Relaxed structures from a DFT study of interstitial H in amorphous In-Ga oxide (In:Ga = 2:1)

They can include metastable forms and reference structures, such as a clean host or a free molecule. Learned potentials proposed many of the starting structures, and made any amorphous part.

A periodic cell (Ga24HIn48O108, charge +1), relaxed in r2SCAN:
181
Lattice="13.1454 0 0 0 13.1454 0 0 0 13.1454" pbc="T T T"
Ga 4.798 2.746 0.043
In 7.597 0.868 0.131
Ga 10.786 2.607 0.181
O 11.861 5.99 0.338
O 4.721 6.61 0.466
O 9.626 8.205 0.531
O 3.32 11.731 0.5
In 12.086 12.68 0.622
O 11.316 10.674 0.672
O 9.014 12.65 0.747
O 2.314 8.682 0.798
O 5.903 12.801 0.753
O 3.772 1.278 0.95
O 7.119 5.38 0.869
O 1.497 5.707 0.938
O 0.648 0.902 1.018
O 9.085 2.191 1.004
O 6.368 2.399 1.012
O 7.181 9.804 0.955
In 9.198 10.582 0.954
In 7.709 7.48 1.1
O 3.858 3.972 1.273
In 13.043 4.488 1.45
In 5.417 10.998 1.615
O 0.935 10.9 1.762
In 10.834 6.892 1.882
Ga 12.497 9.844 1.904
In 2.332 13.025 1.877
O 11.491 3.041 1.969
In 7.936 3.756 2.018
O 12.779 8.008 2.042
In 5.302 5.636 2.277
In 5.354 1.099 2.48
O 4.395 9.446 2.5
O 11.475 0.023 2.596
In 9.281 0.63 2.585
O 9.311 5.457 2.601
Ga 2.94 3.691 2.833
In 2.347 9.561 2.754
In 12.91 1.654 2.898
O 1.144 3.363 2.949
O 6.693 7.253 2.854
O 9.374 11.266 2.964
O 4.085 12.521 3.119
O 12.181 5.564 3.182
O 6.275 4.084 3.265
O 7.156 0.706 3.42
O 9.943 8.08 3.353
O 9.012 2.705 3.623
O 11.923 10.206 3.628
O 3.705 5.166 3.688
Ga 0.277 6.89 3.716
O 6.273 11.044 3.673
O 1.409 0.451 3.751
O 3.965 2.336 3.763
In 10.58 4.077 3.792
O 1.849 7.926 3.903
In 5.699 8.75 4.043
Ga 10.938 11.797 4.014
In 8.552 6.802 4.33
In 8.146 10.809 4.544
O 12.037 2.594 4.622
O 1.678 10.668 4.557
Ga 4.709 11.621 4.615
O 9.674 0.149 4.662
Ga 10.885 8.942 4.713
O 1.272 5.685 4.855
In 5.182 3.831 4.998
O 4.72 7.234 5.014
O 7.644 8.765 4.972
Ga 0.843 12.242 4.95
In 7.998 1.588 5.134
Ga 2.982 6.501 5.094
O 12.435 7.8 5.116
O 12.206 12.475 5.312
In 3.06 1.275 5.356
In 0.393 3.906 5.352
O 9.857 5.261 5.432
O 10.103 10.577 5.445
O 7.183 5.817 5.508
O 4.622 10.006 5.451
In 1.016 9.045 5.741
In 11.13 1.091 5.968
O 4.268 12.736 6.025
O 6.836 3.078 6.096
O 9.92 7.957 6.111
H 6.291 10.297 6.234
O 1.837 2.787 6.314
O 4.124 5.237 6.344
O 1.669 13.062 6.427
Ga 5.727 6.429 6.463
In 11.335 6.475 6.519
O 2.447 7.739 6.546
O 7.12 10.736 6.547
O 4.445 2.371 6.589
O 9.537 2.422 6.63
In 8.253 4.47 6.822
O 12.342 4.725 6.839
O 7.329 0.577 6.943
O 12.616 9.917 7.017
In 8.273 8.822 7.135
In 3.957 9.072 7.192
O 5.96 8.123 7.292
In 10.93 11.121 7.34
O 12.344 1.895 7.442
Ga 3.084 12.058 7.431
O 2.137 10.404 7.462
O 10.268 13.055 7.647
Ga 6.019 2.109 7.701
In 3.212 3.926 7.667
O 6.498 5.399 7.928
In 6.337 12.138 7.909
Ga 8.9 1.23 8.015
In 1.025 1.339 7.999
In 11.298 3.52 8.236
O 4.553 11.096 8.218
O 9.374 10.2 8.393
O 9.528 4.707 8.512
Ga 0.628 10.032 8.485
O 11.242 6.91 8.588
O 7.603 2.495 8.685
O 2.571 0.065 8.841
O 8.24 7.566 8.838
O 5.424 0.707 8.978
O 4.827 3.294 9.001
O 2.168 5.364 8.978
O 2.101 2.754 9.089
O 3.919 8.499 9.233
Ga 9.564 6.399 9.264
In 6.163 7.718 9.34
O 0.673 8.37 9.257
O 10.1 1.984 9.413
Ga 5.9 4.682 9.507
O 12.933 11.273 9.498
O 7.654 12.271 9.558
In 2.393 7.241 9.765
O 12.48 3.988 9.896
Ga 1.152 4.198 9.992
Ga 12.272 7.597 9.951
O 6.381 9.679 9.982
Ga 8.953 11.003 10.009
In 3.717 1.698 10.066
O 0.106 1.042 10.228
O 5.198 6.227 10.338
In 4.358 10.392 10.284
In 11.226 0.589 10.416
Ga 6.411 0.262 10.549
In 8.6 3.047 10.529
In 1.35 12.442 10.461
O 7.289 4.583 10.703
O 10.481 11.849 10.68
O 11.046 8.741 10.777
O 2.393 10.678 10.838
O 9.908 6.383 11.07
O 13.128 6.404 11.071
O 7.808 1.215 11.297
O 5.278 12.073 11.305
In 11.97 10.484 11.394
O 2.55 0.672 11.623
O 1.886 3.674 11.612
In 11.568 4.997 11.599
O 8.801 9.962 11.619
O 5.078 1.462 11.717
O 2.632 7.042 11.835
Ga 9.517 8.093 11.755
O 10.014 3.627 11.966
O 4.738 4.157 11.998
In 6.749 9.583 12.012
O 7.457 7.559 12.111
In 0.795 1.908 12.18
In 6.241 5.68 12.155
O 0.181 11.94 12.227
O 4.689 9.436 12.329
O 0.126 9.19 12.431
O 11.35 1.008 12.509
Ga 4.259 13.084 12.638
In 3.001 5.095 12.742
O 12.584 3.395 12.806
In 1.753 10.463 12.847
Ga 3.758 8.04 13.02
In 0.551 7.291 13.064

A periodic cell (Ga24HIn48O108, charge +1), relaxed in HSE06:
181
Lattice="13.1454 0 0 0 13.1454 0 0 0 13.1454" pbc="T T T"
Ga 4.79 2.749 0.049
In 7.575 0.885 0.153
Ga 10.778 2.608 0.186
O 11.85 5.974 0.335
O 4.705 6.599 0.46
O 9.624 8.179 0.534
O 3.296 11.753 0.511
In 12.107 12.681 0.632
O 11.293 10.693 0.681
O 2.335 8.688 0.791
O 8.957 12.67 0.804
O 5.887 12.8 0.762
O 7.105 5.368 0.873
O 1.475 5.71 0.9
O 7.194 9.828 0.943
O 0.655 0.904 1.013
O 3.772 1.283 0.962
O 9.066 2.219 1.008
O 6.351 2.4 1.028
In 9.187 10.615 0.98
In 7.727 7.445 1.104
O 3.845 3.972 1.268
In 13.041 4.487 1.437
In 5.45 11.004 1.637
O 0.925 10.872 1.767
In 10.835 6.882 1.879
Ga 12.482 9.835 1.889
In 2.346 13.048 1.883
O 11.492 3.044 1.967
In 7.919 3.763 2.039
O 12.758 8.002 2.04
In 5.289 5.646 2.273
In 5.349 1.095 2.486
O 11.474 0.039 2.584
In 9.286 0.674 2.588
O 9.302 5.466 2.596
O 4.386 9.511 2.553
In 2.336 9.553 2.746
Ga 2.939 3.695 2.83
O 6.675 7.273 2.831
In 12.916 1.665 2.892
O 1.146 3.36 2.903
O 9.37 11.246 2.983
O 4.091 12.546 3.139
O 12.178 5.564 3.167
O 6.264 4.117 3.275
O 7.157 0.754 3.417
O 9.946 8.062 3.355
O 9.014 2.729 3.628
O 11.906 10.206 3.613
O 1.407 0.452 3.737
O 3.694 5.176 3.67
Ga 0.263 6.887 3.718
O 6.285 11.062 3.688
O 3.96 2.345 3.775
In 10.586 4.085 3.78
O 1.831 7.924 3.889
Ga 10.935 11.807 3.998
In 5.691 8.743 4.056
In 8.56 6.802 4.325
In 8.146 10.781 4.546
O 9.689 0.178 4.639
O 12.057 2.611 4.618
O 1.664 10.665 4.558
Ga 4.708 11.613 4.616
Ga 10.884 8.945 4.697
O 1.264 5.677 4.848
Ga 0.848 12.251 4.944
In 5.185 3.817 4.997
O 4.718 7.22 5.001
O 7.635 8.758 4.973
In 8.009 1.589 5.135
Ga 2.975 6.502 5.074
O 12.433 7.803 5.122
O 12.21 12.491 5.283
In 3.072 1.278 5.366
In 0.392 3.912 5.388
O 9.865 5.266 5.414
O 10.101 10.578 5.437
O 7.203 5.839 5.513
O 4.657 10.009 5.476
In 1.006 9.051 5.731
In 11.145 1.097 5.958
O 4.248 12.728 6.021
O 6.851 3.077 6.089
O 9.923 7.964 6.101
H 6.299 10.293 6.244
O 1.851 2.797 6.32
O 4.131 5.218 6.328
O 1.671 13.08 6.419
Ga 5.726 6.417 6.453
In 11.322 6.476 6.513
O 2.447 7.761 6.514
O 4.463 2.368 6.587
O 9.547 2.413 6.619
O 7.129 10.722 6.56
In 8.26 4.478 6.799
O 12.326 4.732 6.843
O 7.327 0.573 6.943
O 12.624 9.95 7.018
In 8.287 8.816 7.129
In 3.947 9.076 7.196
O 5.926 8.1 7.293
In 10.913 11.117 7.319
O 12.355 1.901 7.441
Ga 3.087 12.06 7.439
O 2.144 10.411 7.468
O 10.266 13.048 7.601
Ga 6.038 2.098 7.7
In 3.238 3.92 7.671
O 6.504 5.366 7.905
In 6.35 12.129 7.917
Ga 8.919 1.229 7.999
In 1.034 1.346 7.993
In 11.305 3.517 8.243
O 4.56 11.107 8.234
O 9.381 10.196 8.387
O 9.546 4.722 8.466
Ga 0.635 10.034 8.483
O 11.231 6.935 8.571
O 7.62 2.468 8.691
O 2.551 0.065 8.84
O 8.225 7.55 8.803
O 5.434 0.703 8.983
O 4.838 3.288 9.001
O 2.18 5.359 8.977
O 2.117 2.747 9.086
Ga 9.562 6.403 9.246
O 0.67 8.366 9.25
O 3.897 8.5 9.23
In 6.154 7.722 9.325
O 10.11 1.963 9.418
Ga 5.93 4.67 9.495
O 12.974 11.257 9.533
O 7.643 12.237 9.572
In 2.381 7.239 9.757
O 12.491 4.01 9.884
Ga 12.262 7.6 9.94
Ga 1.165 4.188 9.981
O 6.36 9.653 10.007
Ga 8.966 10.99 10.01
In 3.733 1.685 10.061
O 0.095 1.04 10.273
O 5.248 6.217 10.326
In 4.359 10.387 10.299
In 11.223 0.596 10.47
In 8.594 3.003 10.542
In 1.356 12.448 10.481
Ga 6.407 0.238 10.555
O 7.289 4.535 10.716
O 10.497 11.843 10.665
O 11.065 8.749 10.789
O 2.411 10.7 10.875
O 9.918 6.395 11.046
O 13.1 6.42 11.076
O 7.791 1.191 11.32
O 5.253 12.083 11.304
In 11.99 10.487 11.392
O 2.552 0.689 11.615
O 1.877 3.69 11.612
In 11.571 4.989 11.598
O 8.795 9.933 11.597
O 5.066 1.466 11.727
O 2.633 7.035 11.816
Ga 9.541 8.093 11.766
O 10.031 3.606 11.94
O 4.732 4.163 12.011
In 6.758 9.536 12.021
O 7.456 7.531 12.139
In 0.822 1.921 12.186
In 6.245 5.659 12.152
O 0.179 11.935 12.24
O 4.705 9.42 12.33
O 11.291 0.981 12.548
O 0.115 9.201 12.478
Ga 4.255 13.085 12.646
In 3 5.099 12.742
O 12.58 3.374 12.805
In 1.752 10.467 12.866
Ga 3.756 8.03 12.998
In 0.533 7.29 13.053

A periodic cell (Ga24In48O108), relaxed in r2SCAN:
180
Lattice="13.1454 0 0 0 13.1454 0 0 0 13.1454" pbc="T T T"
Ga 4.791 2.73 0.027
In 7.595 0.851 0.112
Ga 10.778 2.607 0.171
O 11.856 5.983 0.326
O 4.698 6.58 0.457
O 9.628 8.193 0.527
O 3.333 11.722 0.48
In 12.06 12.686 0.606
O 11.305 10.68 0.67
O 9.019 12.639 0.738
O 5.91 12.782 0.747
O 2.31 8.669 0.806
O 3.768 1.256 0.939
O 7.106 5.362 0.856
O 1.494 5.695 0.928
O 7.191 9.802 0.937
O 0.638 0.896 1.01
O 9.078 2.178 0.991
O 6.362 2.378 0.996
In 9.195 10.573 1.004
In 7.715 7.459 1.099
O 3.843 3.946 1.25
In 13.038 4.481 1.44
In 5.431 10.981 1.616
O 0.974 10.899 1.759
In 10.835 6.884 1.875
Ga 12.531 9.836 1.863
In 2.318 12.998 1.864
O 11.482 3.038 1.957
In 7.923 3.747 2.004
O 12.787 7.994 2.04
In 5.295 5.645 2.288
O 4.429 9.368 2.395
In 5.342 1.076 2.469
O 11.457 0.023 2.586
In 9.261 0.613 2.584
O 9.302 5.452 2.582
Ga 2.934 3.669 2.813
O 6.681 7.246 2.837
In 2.402 9.562 2.782
In 12.899 1.648 2.892
O 1.136 3.35 2.93
O 9.305 11.296 3.004
O 4.065 12.5 3.108
O 6.255 4.063 3.245
O 12.179 5.558 3.173
O 9.946 8.071 3.335
O 7.144 0.697 3.416
O 9 2.706 3.611
O 11.891 10.208 3.56
O 1.401 0.449 3.744
O 3.957 2.317 3.75
O 3.688 5.141 3.67
Ga 0.275 6.895 3.701
O 6.228 11.012 3.692
In 10.568 4.081 3.779
O 1.862 7.912 3.894
Ga 10.919 11.786 4.008
In 5.688 8.767 4.054
In 8.538 6.824 4.335
O 1.579 10.654 4.522
O 12.03 2.6 4.613
In 8.101 10.846 4.634
Ga 4.675 11.58 4.619
O 9.673 0.173 4.67
Ga 10.884 8.946 4.686
O 1.263 5.683 4.842
O 7.631 8.748 4.923
Ga 0.823 12.245 4.943
In 5.176 3.815 4.986
O 4.732 7.184 4.954
In 7.995 1.589 5.126
Ga 2.975 6.503 5.074
O 12.436 7.808 5.101
O 4.258 9.924 5.228
In 3.054 1.258 5.343
O 12.192 12.489 5.299
In 0.385 3.909 5.351
O 9.849 5.266 5.417
O 10.154 10.573 5.424
O 7.171 5.786 5.482
In 1.034 9.038 5.747
In 11.129 1.096 5.966
O 4.268 12.715 6.014
O 6.83 3.074 6.088
O 9.898 7.971 6.091
O 1.835 2.782 6.303
O 4.119 5.217 6.329
Ga 5.718 6.413 6.43
O 1.666 13.056 6.42
In 11.315 6.494 6.5
O 2.461 7.724 6.543
O 4.443 2.345 6.576
O 9.544 2.434 6.634
O 7.391 10.785 6.582
In 8.244 4.473 6.812
O 12.33 4.743 6.826
O 7.323 0.598 6.935
O 12.632 9.914 7.018
In 8.243 8.911 7.112
In 3.988 9.097 7.133
O 5.922 8.107 7.245
In 10.926 11.108 7.326
O 12.351 1.911 7.43
Ga 3.097 12.047 7.424
O 2.139 10.404 7.465
Ga 6.026 2.061 7.683
In 3.218 3.908 7.657
O 10.284 13.059 7.667
In 6.409 12.04 7.823
O 6.486 5.398 7.918
Ga 8.901 1.231 8.008
In 1.025 1.331 7.995
In 11.287 3.533 8.219
O 4.574 11.069 8.174
O 9.525 4.73 8.49
Ga 0.634 10.028 8.487
O 9.508 10.124 8.472
O 11.246 6.924 8.574
O 7.602 2.489 8.682
O 2.576 0.049 8.834
O 8.22 7.573 8.773
O 5.435 0.656 8.947
O 4.831 3.268 8.987
O 2.172 5.352 8.971
O 2.107 2.74 9.084
Ga 9.554 6.434 9.229
O 3.923 8.499 9.193
In 6.149 7.7 9.29
O 0.689 8.369 9.27
O 10.102 1.996 9.409
Ga 5.894 4.665 9.493
O 12.94 11.261 9.515
O 7.678 12.232 9.537
In 2.42 7.233 9.747
O 12.478 3.989 9.88
Ga 12.281 7.592 9.94
In 3.737 1.661 10.043
Ga 1.153 4.187 9.982
O 6.38 9.652 9.964
Ga 8.993 10.988 10.01
O 0.108 1.032 10.209
O 5.189 6.216 10.316
In 4.364 10.372 10.255
In 11.228 0.583 10.387
Ga 6.431 0.208 10.5
In 8.588 3.035 10.528
In 1.354 12.431 10.463
O 7.278 4.57 10.695
O 10.487 11.859 10.73
O 11.081 8.724 10.809
O 2.4 10.665 10.834
O 9.894 6.389 11.039
O 13.123 6.4 11.069
O 7.803 1.188 11.275
O 5.285 12.052 11.287
In 11.975 10.483 11.411
O 2.547 0.669 11.609
O 1.874 3.674 11.609
In 11.558 4.998 11.584
O 8.806 9.932 11.6
O 5.077 1.444 11.708
O 2.629 7.045 11.827
Ga 9.53 8.091 11.755
O 10.001 3.633 11.962
O 4.733 4.144 11.98
In 6.755 9.563 11.994
In 6.229 5.676 12.142
O 7.448 7.539 12.118
In 0.791 1.901 12.171
O 0.191 11.939 12.235
O 4.692 9.409 12.298
O 11.352 1.017 12.486
O 0.103 9.206 12.515
Ga 4.272 13.068 12.627
In 3.003 5.092 12.732
O 12.576 3.392 12.792
In 1.772 10.453 12.85
Ga 3.762 8.038 13.036
In 0.558 7.284 13.059

A periodic cell (Ga24HIn48O108, charge -1), relaxed in r2SCAN:
181
Lattice="13.1454 0 0 0 13.1454 0 0 0 13.1454" pbc="T T T"
In 7.481 0.871 0.105
Ga 4.735 2.777 0.06
Ga 10.768 2.57 0.172
O 11.876 5.974 0.295
Ga 3.916 8.231 0.399
O 4.695 6.589 0.469
O 9.697 8.147 0.477
O 3.306 11.787 0.502
O 11.21 10.743 0.575
In 12.233 12.645 0.699
O 8.875 12.666 0.73
O 7.103 5.334 0.843
O 5.82 12.775 0.83
O 2.244 8.781 0.912
O 7.275 9.747 0.933
O 0.697 0.956 1.023
O 3.742 1.294 1.009
O 9.039 2.184 0.965
O 6.324 2.414 1.018
O 1.492 5.715 0.979
In 9.176 10.638 1
In 7.829 7.383 1.121
O 3.82 4.005 1.258
In 13.031 4.484 1.419
In 5.391 10.82 1.392
Ga 12.494 9.8 1.699
O 0.75 11.094 1.676
O 11.466 3.045 1.944
In 10.862 6.866 1.857
In 7.936 3.75 1.996
In 2.339 12.999 1.973
O 12.772 7.969 2.064
O 4.544 9.025 2.148
In 5.325 5.647 2.272
In 5.334 1.182 2.528
O 9.304 5.451 2.532
O 11.426 0.04 2.595
In 9.231 0.62 2.558
Ga 2.893 3.816 2.829
O 6.749 7.201 2.846
H 3.292 11.18 2.831
In 12.878 1.675 2.882
In 2.421 9.657 2.902
O 1.11 3.403 2.958
O 9.236 11.373 2.989
O 12.165 5.553 3.167
O 6.28 4.084 3.259
O 9.88 8.057 3.265
O 7.137 0.712 3.448
O 11.763 10.193 3.406
O 6.066 10.997 3.544
O 9.002 2.722 3.601
O 3.666 5.321 3.607
O 3.971 13.074 3.627
O 1.268 0.44 3.74
Ga 0.269 6.92 3.665
O 3.936 2.557 3.797
In 10.571 4.09 3.766
O 1.865 7.937 3.887
In 5.669 8.76 3.977
Ga 10.894 11.788 3.98
In 8.512 6.836 4.324
O 12.021 2.612 4.614
Ga 10.829 8.954 4.593
O 1.336 10.609 4.574
In 8 10.902 4.555
Ga 4.633 11.622 4.616
O 9.669 0.206 4.658
O 1.247 5.713 4.829
O 7.593 8.806 4.862
In 5.2 3.87 5.002
Ga 2.957 6.574 5.017
O 4.723 7.258 5.004
Ga 0.78 12.263 4.978
In 8.013 1.619 5.13
O 12.385 7.818 5.058
O 4.166 9.935 5.144
In 3.187 1.223 5.285
In 0.409 3.912 5.323
O 9.82 5.269 5.384
O 10.106 10.563 5.366
O 12.142 12.44 5.369
O 7.152 5.821 5.503
In 0.954 9.003 5.798
In 11.125 1.104 5.958
O 9.84 7.955 6.019
O 6.848 3.114 6.098
O 4.463 12.62 6.206
O 1.865 2.779 6.285
O 4.129 5.228 6.31
Ga 5.701 6.457 6.439
O 1.78 13.064 6.364
In 11.29 6.496 6.451
O 2.44 7.735 6.532
O 7.324 10.839 6.499
O 4.47 2.332 6.585
O 9.57 2.466 6.653
In 8.246 4.508 6.816
O 12.309 4.737 6.781
O 7.327 0.644 6.937
In 8.212 8.956 7.044
In 3.959 9.111 7.118
O 12.581 9.86 7.09
O 5.928 8.168 7.232
In 10.912 11.128 7.247
O 12.372 1.883 7.432
O 2.116 10.419 7.476
Ga 3.117 12.031 7.47
In 3.222 3.922 7.645
O 10.247 13.063 7.617
Ga 6.041 2.082 7.69
In 6.285 12.098 7.704
In 1.085 1.361 7.931
O 6.468 5.462 7.946
Ga 8.913 1.239 8.007
In 11.292 3.519 8.195
O 4.553 11.018 8.266
O 9.481 10.138 8.387
O 9.547 4.768 8.456
O 11.263 6.965 8.518
Ga 0.625 10.03 8.518
O 7.618 2.513 8.684
O 8.225 7.606 8.73
O 2.566 0.06 8.836
O 5.426 0.685 8.96
O 4.838 3.289 8.98
O 2.202 5.375 8.99
O 2.124 2.754 9.09
Ga 9.571 6.476 9.181
O 3.923 8.493 9.195
In 6.146 7.683 9.256
O 0.738 8.375 9.301
O 10.111 1.984 9.424
Ga 5.885 4.681 9.507
O 12.959 11.271 9.543
O 7.612 12.169 9.46
O 12.491 4.016 9.846
In 2.462 7.234 9.861
Ga 12.319 7.579 9.894
Ga 8.976 10.985 9.935
Ga 1.17 4.206 9.986
O 6.329 9.594 10.04
In 3.761 1.689 10.065
O 0.114 1.066 10.261
O 5.175 6.23 10.326
In 4.362 10.355 10.328
Ga 6.443 0.139 10.46
In 11.243 0.606 10.477
In 8.574 3.01 10.542
In 1.361 12.449 10.461
O 7.27 4.559 10.703
O 10.457 11.87 10.659
O 11.157 8.728 10.784
O 2.405 10.665 10.905
O 9.932 6.395 10.985
O 13.137 6.403 11.057
O 7.776 1.148 11.26
O 5.245 12.098 11.301
In 11.923 10.519 11.44
O 8.836 9.879 11.506
O 2.564 0.69 11.609
O 1.877 3.733 11.63
In 11.571 4.984 11.566
Ga 9.617 8.087 11.728
O 5.059 1.498 11.773
O 10.015 3.603 11.943
O 2.596 7.156 11.938
O 4.713 4.182 11.992
In 6.826 9.459 12.006
In 6.219 5.687 12.143
O 7.479 7.471 12.146
In 0.835 1.93 12.188
O 0.184 11.95 12.185
O 11.344 0.948 12.579
O 4.786 9.553 12.562
In 3.016 5.203 12.741
Ga 4.246 13.125 12.663
O 12.566 3.377 12.78
O 13.122 9.252 12.756
In 1.726 10.507 12.902
In 0.602 7.3 13.048

A periodic cell (Ga24HIn48O108, charge -1), relaxed in HSE06:
181
Lattice="13.1454 0 0 0 13.1454 0 0 0 13.1454" pbc="T T T"
In 7.457 0.87 0.131
Ga 4.708 2.782 0.08
Ga 10.737 2.589 0.174
O 11.883 5.982 0.276
O 4.633 6.573 0.491
O 9.706 8.089 0.458
Ga 3.993 8.265 0.503
O 3.284 11.802 0.52
O 11.197 10.758 0.588
In 12.182 12.678 0.677
O 6.99 5.183 0.833
O 8.874 12.711 0.776
O 5.799 12.793 0.847
O 2.284 8.769 0.892
O 7.298 9.904 0.895
O 0.659 0.954 1.009
O 3.712 1.285 1.036
O 9.011 2.207 0.98
O 6.284 2.385 1.049
O 1.459 5.726 0.96
In 7.979 7.043 1.129
In 9.175 10.693 1.053
O 3.781 3.99 1.256
In 13.02 4.494 1.401
In 5.437 10.837 1.4
Ga 12.501 9.81 1.69
O 0.802 11.036 1.71
In 10.92 6.908 1.849
O 11.451 3.063 1.944
In 7.863 3.698 2.031
In 2.314 13.011 1.961
O 12.784 7.988 2.089
O 4.573 9.06 2.18
In 5.297 5.664 2.298
O 9.252 5.535 2.399
In 5.31 1.142 2.533
O 11.42 0.059 2.582
In 9.233 0.659 2.571
Ga 2.879 3.804 2.831
O 6.775 7.2 2.788
In 12.873 1.69 2.876
O 1.093 3.406 2.93
In 2.37 9.686 2.874
H 3.333 11.156 2.875
O 9.229 11.405 3.029
O 12.152 5.569 3.146
O 6.253 4.124 3.304
O 9.919 8.06 3.271
O 7.142 0.785 3.443
O 11.759 10.22 3.395
O 8.994 2.784 3.614
O 3.621 5.327 3.582
O 6.078 11.018 3.565
O 1.25 0.433 3.708
In 10.58 4.114 3.721
Ga 0.269 6.936 3.667
O 3.962 13.068 3.656
O 3.921 2.553 3.81
O 1.864 7.958 3.877
In 5.679 8.748 3.975
Ga 10.899 11.813 3.978
In 8.517 6.883 4.301
O 9.687 0.27 4.649
O 12.034 2.637 4.606
Ga 10.85 8.976 4.588
O 1.349 10.621 4.599
In 7.994 10.887 4.566
Ga 4.621 11.599 4.624
O 1.234 5.726 4.822
O 4.746 7.211 4.947
O 7.59 8.813 4.856
In 5.189 3.831 5.02
Ga 2.955 6.595 4.977
Ga 0.785 12.278 4.972
In 8.025 1.635 5.139
O 12.396 7.837 5.071
O 4.226 9.914 5.186
In 3.21 1.213 5.297
In 0.411 3.927 5.339
O 9.835 5.301 5.304
O 12.148 12.475 5.346
O 10.12 10.581 5.363
O 7.201 5.874 5.506
In 0.965 9.014 5.8
In 11.145 1.129 5.956
O 9.847 7.973 6.006
O 6.867 3.118 6.105
O 4.468 12.596 6.222
O 1.876 2.8 6.288
O 4.153 5.204 6.301
O 1.797 13.085 6.35
Ga 5.708 6.444 6.416
In 11.279 6.498 6.423
O 2.459 7.753 6.501
O 7.355 10.83 6.517
O 4.489 2.317 6.582
O 9.587 2.478 6.657
In 8.259 4.538 6.768
O 12.286 4.743 6.766
O 7.337 0.641 6.941
In 8.235 8.954 7.039
In 3.96 9.121 7.141
O 12.607 9.922 7.087
O 5.892 8.14 7.229
In 10.904 11.138 7.236
O 12.389 1.892 7.439
O 2.138 10.43 7.489
Ga 3.139 12.033 7.498
In 3.238 3.92 7.648
O 10.259 13.073 7.597
Ga 6.057 2.071 7.702
In 6.299 12.088 7.704
In 1.108 1.374 7.905
O 6.496 5.431 7.909
Ga 8.931 1.253 7.998
In 11.289 3.524 8.19
O 4.576 11.023 8.304
O 9.567 4.809 8.38
O 9.502 10.139 8.377
O 11.25 7.003 8.477
Ga 0.643 10.038 8.52
O 7.627 2.482 8.704
O 8.205 7.608 8.697
O 2.541 0.06 8.838
O 5.433 0.68 8.971
O 4.848 3.282 8.969
O 2.185 5.356 8.955
O 2.139 2.741 9.091
Ga 9.569 6.498 9.147
In 6.133 7.691 9.243
O 0.752 8.357 9.249
O 3.913 8.499 9.202
O 10.107 1.978 9.437
Ga 5.926 4.668 9.469
O 7.596 12.111 9.481
O 13.007 11.251 9.59
O 12.482 4.016 9.831
In 2.467 7.211 9.814
Ga 12.331 7.574 9.841
Ga 8.986 10.945 9.941
Ga 1.163 4.196 9.971
In 3.776 1.69 10.076
O 6.309 9.534 10.131
O 0.088 1.047 10.318
O 5.196 6.206 10.276
In 4.382 10.347 10.373
Ga 6.44 0.098 10.462
In 11.223 0.603 10.496
In 1.372 12.459 10.493
In 8.546 2.965 10.572
O 7.245 4.508 10.723
O 10.466 11.851 10.66
O 11.232 8.742 10.777
O 9.935 6.422 10.947
O 2.428 10.684 10.939
O 13.085 6.396 11.025
O 7.744 1.118 11.289
O 5.205 12.123 11.307
In 11.961 10.529 11.439
O 8.844 9.783 11.451
O 2.554 0.711 11.609
O 1.831 3.742 11.627
In 11.56 4.979 11.557
Ga 9.728 8.1 11.728
O 5.027 1.516 11.8
O 9.998 3.612 11.932
O 2.522 7.08 11.862
O 4.653 4.176 11.997
In 6.146 5.652 12.133
In 6.865 9.343 12.077
In 0.826 1.944 12.186
O 0.188 11.941 12.228
O 7.407 7.362 12.262
O 11.266 0.952 12.583
O 4.822 9.556 12.614
In 2.981 5.203 12.75
Ga 4.225 13.136 12.676
O 12.536 3.368 12.783
O 13.121 9.251 12.798
In 1.744 10.493 12.916
In 0.611 7.29 12.983
